Relaxed structures: R-3m Pt3Te4(0001) on Fd-3m C(110)

5 cells of Pt3Te4(0001) on 8 of C(110), with [10-10] along [001]; the film is strained by +2.8% and +0.7% in the plane and −2.2% along its normal. The learned potential PET-MAD placed the film on the substrate, for up to three pairs of terminations. DFT then relaxed up to 6 Å on each side of the interface, with the rest of the substrate held and the rest of the film rigid, and the same atoms of each slab alone.

The interface (176 C, 16 H, 15 Pt and 20 Te atoms), relaxed in r2SCAN+rVV10:
227
Lattice="0 7.1176 0 -10.0658 -3.5588 0 0 0 38.4" pbc="T T F"
H -7.551 -2.362 6.941
H -8.808 -0.309 6.941
H -6.292 -0.309 6.941
H -3.775 -0.309 6.941
H -1.259 -0.309 6.941
H -7.551 1.197 6.941
H -5.034 1.197 6.941
H -2.518 1.197 6.941
H -0.001 1.197 6.941
H -8.808 3.25 6.941
H -6.292 3.25 6.941
H -3.775 3.25 6.941
H -1.259 3.25 6.941
H -5.034 4.755 6.941
H -2.518 4.755 6.941
H -0.001 4.755 6.941
C -7.55 -1.761 7.852
C -5.033 -1.761 7.852
C -8.808 -0.909 7.853
C -6.291 -0.909 7.853
C -3.775 -0.909 7.853
C -7.55 1.797 7.852
C -5.033 1.797 7.852
C -2.517 1.797 7.852
C 0 1.797 7.852
C -8.808 2.65 7.853
C -6.291 2.65 7.853
C -3.775 2.65 7.853
C -1.258 2.65 7.853
C -2.517 5.356 7.852
C 0 5.356 7.852
C -1.258 6.209 7.853
C -8.808 0.003 9.081
C -6.292 0.003 9.081
C -3.775 0.003 9.081
C -1.259 0.003 9.081
C -7.55 0.886 9.081
C -5.033 0.886 9.081
C -2.517 0.886 9.081
C 0 0.886 9.081
C -8.808 3.561 9.081
C -6.292 3.561 9.081
C -3.775 3.561 9.081
C -1.259 3.561 9.081
C -7.55 4.444 9.081
C -5.033 4.444 9.081
C -2.517 4.444 9.081
C 0 4.444 9.081
C -7.549 -1.78 10.337
C -8.808 -0.89 10.337
C -6.292 -0.89 10.337
C -3.775 -0.89 10.337
C -7.549 1.778 10.337
C -5.033 1.778 10.337
C -2.516 1.778 10.337
C 0 1.778 10.337
C -8.808 2.669 10.337
C -6.292 2.669 10.337
C -3.775 2.669 10.337
C -1.259 2.669 10.337
C -5.033 5.337 10.337
C -2.516 5.337 10.337
C 0 5.337 10.337
C -1.259 6.228 10.337
C -7.549 -2.669 11.591
C -8.808 0 11.591
C -6.291 0 11.591
C -3.775 0 11.591
C -1.258 0 11.591
C -7.549 0.89 11.591
C -5.033 0.89 11.591
C -2.517 0.89 11.591
C 0 0.89 11.591
C -8.808 3.559 11.591
C -6.291 3.559 11.591
C -3.775 3.559 11.591
C -1.258 3.559 11.591
C -5.033 4.449 11.591
C -2.517 4.449 11.591
C 0 4.449 11.591
C -7.549 -1.779 12.85
C -5.033 -1.779 12.85
C -8.808 -0.89 12.85
C -6.291 -0.89 12.85
C -3.775 -0.89 12.85
C -7.549 1.779 12.85
C -5.033 1.779 12.85
C -2.517 1.779 12.85
C 0 1.779 12.85
C -8.808 2.669 12.85
C -6.291 2.669 12.85
C -3.775 2.669 12.85
C -1.258 2.669 12.85
C -2.517 5.338 12.85
C 0 5.338 12.85
C -1.258 6.228 12.85
C -7.549 -2.669 14.108
C -8.808 0 14.108
C -6.291 0 14.108
C -3.775 0 14.108
C -1.258 0 14.108
C -7.549 0.89 14.108
C -5.033 0.89 14.108
C -2.517 0.89 14.108
C 0 0.89 14.108
C -8.808 3.559 14.108
C -6.291 3.559 14.108
C -3.775 3.559 14.108
C -1.258 3.559 14.108
C -5.033 4.449 14.108
C -2.517 4.449 14.108
C 0 4.449 14.108
C -7.549 -1.779 15.366
C -5.033 -1.779 15.366
C -8.808 -0.89 15.366
C -6.291 -0.89 15.366
C -3.775 -0.89 15.366
C -7.549 1.779 15.366
C -5.033 1.779 15.366
C -2.517 1.779 15.366
C 0 1.779 15.366
C -8.808 2.669 15.366
C -6.291 2.669 15.366
C -3.775 2.669 15.366
C -1.258 2.669 15.366
C -2.517 5.338 15.366
C 0 5.338 15.366
C -1.258 6.228 15.366
C -7.549 -2.669 16.624
C -8.808 0 16.624
C -6.291 0 16.624
C -3.775 0 16.624
C -1.258 0 16.624
C -7.549 0.89 16.624
C -5.033 0.89 16.624
C -2.517 0.89 16.624
C 0 0.89 16.624
C -8.808 3.559 16.624
C -6.291 3.559 16.624
C -3.775 3.559 16.624
C -1.258 3.559 16.624
C -5.033 4.449 16.624
C -2.517 4.449 16.624
C 0 4.449 16.624
C -10.063 -1.775 17.869
C -7.549 -1.776 17.888
C -5.03 -1.779 17.889
C -8.809 -0.888 17.883
C -6.289 -0.895 17.893
C -3.773 -0.887 17.883
C -7.543 1.776 17.879
C -5.037 1.775 17.88
C -2.518 1.788 17.883
C -8.801 2.665 17.883
C -6.29 2.669 17.889
C -3.78 2.667 17.884
C -1.254 2.67 17.878
C -2.521 5.342 17.87
C 0 5.348 17.881
C -1.265 6.23 17.879
C -1.258 0.018 19.142
C 0 0.859 19.15
C -8.809 3.562 19.146
C -3.771 3.563 19.148
C -1.253 3.578 19.14
C -2.512 4.415 19.149
C -7.555 -2.671 19.164
C -8.821 0.026 19.158
C -6.291 -0.023 19.175
C -3.76 0.027 19.16
C -7.553 0.846 19.163
C -5.029 0.847 19.165
C -2.509 0.906 19.152
C -6.292 3.603 19.178
C -5.027 4.444 19.166
C -0.004 4.467 19.152
C -10.06 -1.693 20.23
C -2.522 5.427 20.227
C -3.74 -0.953 20.322
C -8.843 -0.95 20.324
C -7.527 1.846 20.257
C -5.055 1.843 20.264
C -6.291 2.559 20.281
C -1.225 2.643 20.346
C -1.29 6.204 20.346
C -7.591 -1.74 20.377
C -4.989 -1.745 20.377
C -6.288 -0.962 20.416
C -2.499 1.846 20.382
C -8.783 2.624 20.36
C -3.799 2.623 20.363
C -0.018 5.406 20.384
Te -2.255 0.388 22.184
Te -0.236 3.942 22.179
Te -8.272 3.914 22.253
Te -4.285 3.918 22.254
Te -6.275 0.226 22.406
Pt -0.237 1.506 23.49
Pt -2.253 5.071 23.488
Pt -8.27 1.512 23.585
Pt -4.289 1.522 23.59
Pt -6.278 -2.072 23.685
Pt -2.246 2.67 24.898
Pt -0.241 6.221 24.898
Pt -8.306 -0.844 24.983
Pt -4.25 -0.838 24.983
Pt -6.282 2.735 25.056
Te -2.22 0.339 26.071
Te -8.334 3.919 26.117
Te -4.227 3.918 26.11
Te -0.263 3.896 26.074
Te -6.279 0.363 26.177
Te -6.294 -1.99 28.813
Te -8.307 1.569 28.813
Te -4.281 1.569 28.813
Te -0.254 1.569 28.813
Te -2.267 5.128 28.813
Pt -8.307 -0.793 30.164
Pt -4.281 -0.793 30.164
Pt -6.294 2.766 30.164
Pt -2.268 2.766 30.164
Pt -0.255 6.324 30.164
Te -6.294 0.41 31.527
Te -2.268 0.41 31.527
Te -8.307 3.969 31.527
Te -4.281 3.969 31.527
Te -0.254 3.969 31.527

The strained slab of R-3m Pt3Te4(0001) alone (15 Pt and 20 Te atoms), relaxed in r2SCAN+rVV10:
35
Lattice="0 7.1176 0 -10.0658 -3.5588 0 0 0 22.4" pbc="T T F"
Te -6.292 0.328 6.648
Te -2.265 0.328 6.648
Te -8.305 3.887 6.648
Te -4.279 3.887 6.648
Te -0.252 3.887 6.648
Pt -6.286 -2.014 7.815
Pt -8.299 1.544 7.815
Pt -4.273 1.544 7.815
Pt -0.246 1.545 7.815
Pt -2.26 5.103 7.815
Pt -8.295 -0.814 9.246
Pt -4.269 -0.815 9.246
Pt -6.282 2.744 9.246
Pt -2.256 2.744 9.246
Pt -0.242 6.303 9.246
Te -6.282 0.399 10.439
Te -2.256 0.399 10.439
Te -8.295 3.958 10.439
Te -4.269 3.958 10.439
Te -0.242 3.958 10.439
Te -6.282 -1.946 13.072
Te -8.296 1.613 13.072
Te -4.269 1.613 13.072
Te -0.243 1.613 13.072
Te -2.256 5.171 13.072
Pt -8.296 -0.749 14.423
Pt -4.269 -0.749 14.423
Pt -6.283 2.809 14.423
Pt -2.256 2.809 14.423
Pt -0.243 6.368 14.423
Te -6.283 0.454 15.787
Te -2.256 0.454 15.787
Te -8.296 4.013 15.787
Te -4.269 4.013 15.787
Te -0.243 4.013 15.787

The interface (176 C, 16 H, 15 Pt and 20 Te atoms), relaxed in r2SCAN+rVV10:
227
Lattice="0 7.1176 0 -10.0658 -3.5588 0 0 0 38.4" pbc="T T F"
H -7.551 -2.362 7.01
H -8.808 -0.309 7.01
H -6.292 -0.309 7.01
H -3.775 -0.309 7.01
H -1.259 -0.309 7.01
H -7.551 1.197 7.01
H -5.034 1.197 7.01
H -2.518 1.197 7.01
H -0.001 1.197 7.01
H -8.808 3.25 7.01
H -6.292 3.25 7.01
H -3.775 3.25 7.01
H -1.259 3.25 7.01
H -5.034 4.755 7.01
H -2.518 4.755 7.01
H -0.001 4.755 7.01
C -7.55 -1.761 7.921
C -5.033 -1.761 7.921
C -8.808 -0.909 7.921
C -6.291 -0.909 7.921
C -3.775 -0.909 7.921
C -7.55 1.797 7.921
C -5.033 1.797 7.921
C -2.517 1.797 7.921
C 0 1.797 7.921
C -8.808 2.65 7.921
C -6.291 2.65 7.921
C -3.775 2.65 7.921
C -1.258 2.65 7.921
C -2.517 5.356 7.921
C 0 5.356 7.921
C -1.258 6.209 7.921
C -8.808 0.003 9.15
C -6.292 0.003 9.15
C -3.775 0.003 9.15
C -1.259 0.003 9.15
C -8.808 3.561 9.15
C -6.292 3.561 9.15
C -3.775 3.561 9.15
C -1.259 3.561 9.15
C -7.55 0.886 9.15
C -5.033 0.886 9.15
C -2.517 0.886 9.15
C 0 0.886 9.15
C -7.55 4.444 9.15
C -5.033 4.444 9.15
C -2.517 4.444 9.15
C 0 4.444 9.15
C -7.549 -1.78 10.406
C -8.808 -0.89 10.406
C -6.292 -0.89 10.406
C -3.775 -0.89 10.406
C -7.549 1.778 10.406
C -5.033 1.778 10.406
C -2.516 1.778 10.406
C 0 1.778 10.406
C -8.808 2.669 10.406
C -6.292 2.669 10.406
C -3.775 2.669 10.406
C -1.259 2.669 10.406
C -5.033 5.337 10.406
C -2.516 5.337 10.406
C 0 5.337 10.406
C -1.259 6.228 10.406
C -7.549 -2.669 11.66
C -8.808 0 11.66
C -6.291 0 11.66
C -3.775 0 11.66
C -1.258 0 11.66
C -7.549 0.89 11.66
C -5.033 0.89 11.66
C -2.517 0.89 11.66
C 0 0.89 11.66
C -8.808 3.559 11.66
C -6.291 3.559 11.66
C -3.775 3.559 11.66
C -1.258 3.559 11.66
C -5.033 4.449 11.66
C -2.517 4.449 11.66
C 0 4.449 11.66
C -7.549 -1.779 12.918
C -5.033 -1.779 12.918
C -8.808 -0.89 12.918
C -6.291 -0.89 12.918
C -3.775 -0.89 12.918
C -7.549 1.779 12.918
C -5.033 1.779 12.918
C -2.517 1.779 12.918
C 0 1.779 12.918
C -8.808 2.669 12.918
C -6.291 2.669 12.918
C -3.775 2.669 12.918
C -1.258 2.669 12.918
C -2.517 5.338 12.918
C 0 5.338 12.918
C -1.258 6.228 12.918
C -7.549 -2.669 14.177
C -8.808 0 14.177
C -6.291 0 14.177
C -3.775 0 14.177
C -1.258 0 14.177
C -7.549 0.89 14.177
C -5.033 0.89 14.177
C -2.517 0.89 14.177
C 0 0.89 14.177
C -8.808 3.559 14.177
C -6.291 3.559 14.177
C -3.775 3.559 14.177
C -1.258 3.559 14.177
C -5.033 4.449 14.177
C -2.517 4.449 14.177
C 0 4.449 14.177
C -7.549 -1.779 15.435
C -5.033 -1.779 15.435
C -8.808 -0.89 15.435
C -6.291 -0.89 15.435
C -3.775 -0.89 15.435
C -7.549 1.779 15.435
C -5.033 1.779 15.435
C -2.517 1.779 15.435
C 0 1.779 15.435
C -8.808 2.669 15.435
C -6.291 2.669 15.435
C -3.775 2.669 15.435
C -1.258 2.669 15.435
C -2.517 5.338 15.435
C 0 5.338 15.435
C -1.258 6.228 15.435
C -7.549 -2.669 16.693
C -8.808 0 16.693
C -6.291 0 16.693
C -3.775 0 16.693
C -1.258 0 16.693
C -7.549 0.89 16.693
C -5.033 0.89 16.693
C -2.517 0.89 16.693
C 0 0.89 16.693
C -8.808 3.559 16.693
C -6.291 3.559 16.693
C -3.775 3.559 16.693
C -1.258 3.559 16.693
C -5.033 4.449 16.693
C -2.517 4.449 16.693
C 0 4.449 16.693
C -10.064 -1.776 17.939
C -8.812 -0.888 17.95
C -7.546 1.777 17.948
C -1.252 2.672 17.948
C -2.517 5.34 17.941
C -1.263 6.231 17.949
C -7.552 -1.777 17.956
C -5.029 -1.777 17.955
C -6.29 -0.899 17.959
C -3.769 -0.889 17.951
C -5.038 1.776 17.951
C -2.515 1.787 17.952
C -8.804 2.668 17.953
C -6.293 2.668 17.953
C -3.779 2.664 17.953
C -0.001 5.346 17.952
C -7.552 -2.67 19.23
C -8.816 0.02 19.223
C -6.292 -0.022 19.241
C -3.767 0.024 19.226
C -1.264 0.018 19.212
C -7.55 0.848 19.232
C -5.035 0.851 19.233
C -2.516 0.902 19.221
C -0.001 0.858 19.221
C -8.807 3.566 19.219
C -6.291 3.597 19.237
C -3.776 3.557 19.224
C -1.254 3.577 19.214
C -5.029 4.442 19.23
C -2.517 4.414 19.226
C -0.001 4.461 19.22
C -10.064 -1.696 20.3
C -7.531 1.847 20.331
C -2.521 5.424 20.303
C -4.994 -1.743 20.438
C -3.742 -0.951 20.393
C -8.843 -0.942 20.404
C -5.057 1.837 20.351
C -8.781 2.619 20.418
C -6.296 2.573 20.355
C -3.8 2.607 20.427
C -1.228 2.635 20.412
C -1.286 6.197 20.413
C -7.584 -1.74 20.451
C -6.286 -0.976 20.46
C -2.502 1.835 20.457
C -0.009 5.404 20.453
Te -2.247 0.395 22.246
Te -0.171 3.947 22.229
Te -8.197 3.958 22.315
Te -4.284 3.951 22.341
Te -6.222 0.325 22.439
Pt -0.197 1.52 23.645
Pt -8.248 1.553 23.746
Pt -2.207 5.08 23.66
Pt -6.238 -1.982 23.838
Pt -4.22 1.563 23.778
Te -2.167 2.696 24.999
Te -0.226 6.247 24.985
Te -8.333 -0.818 25.09
Te -4.142 -0.813 25.116
Te -6.246 2.792 25.174
Te -6.216 0.405 27.72
Te -2.19 0.405 27.72
Te -8.229 3.964 27.72
Te -4.203 3.964 27.72
Te -0.177 3.964 27.72
Pt -6.216 -1.948 28.907
Pt -8.229 1.611 28.907
Pt -4.203 1.611 28.907
Pt -0.176 1.611 28.907
Pt -2.19 5.17 28.907
Pt -8.231 -0.746 30.354
Pt -4.205 -0.746 30.354
Pt -6.218 2.813 30.354
Pt -2.192 2.813 30.354
Pt -0.179 6.372 30.354
Te -6.219 0.463 31.509
Te -2.192 0.463 31.509
Te -8.232 4.022 31.509
Te -4.206 4.022 31.509
Te -0.179 4.022 31.509

The strained slab of R-3m Pt3Te4(0001) alone (15 Pt and 20 Te atoms), relaxed in r2SCAN+rVV10:
35
Lattice="0 7.1176 0 -10.0658 -3.5588 0 0 0 22.4" pbc="T T F"
Te -6.212 0.344 6.669
Te -2.186 0.344 6.669
Te -8.226 3.903 6.67
Te -4.199 3.903 6.669
Te -0.173 3.903 6.669
Pt -6.212 -2.014 8.024
Pt -8.225 1.544 8.024
Pt -4.199 1.544 8.024
Pt -0.173 1.545 8.024
Pt -2.185 5.103 8.024
Te -8.224 -0.814 9.368
Te -4.197 -0.814 9.368
Te -6.211 2.745 9.368
Te -2.184 2.745 9.368
Te -0.171 6.304 9.368
Te -6.201 0.408 11.997
Te -2.175 0.408 11.997
Te -8.214 3.966 11.997
Te -4.188 3.966 11.997
Te -0.162 3.966 11.997
Pt -6.201 -1.945 13.184
Pt -8.214 1.614 13.184
Pt -4.188 1.614 13.184
Pt -0.161 1.614 13.184
Pt -2.175 5.173 13.184
Pt -8.216 -0.744 14.631
Pt -4.19 -0.744 14.631
Pt -6.203 2.815 14.631
Pt -2.177 2.815 14.631
Pt -0.164 6.374 14.631
Te -6.204 0.465 15.786
Te -2.177 0.465 15.786
Te -8.217 4.024 15.786
Te -4.191 4.024 15.786
Te -0.164 4.024 15.786
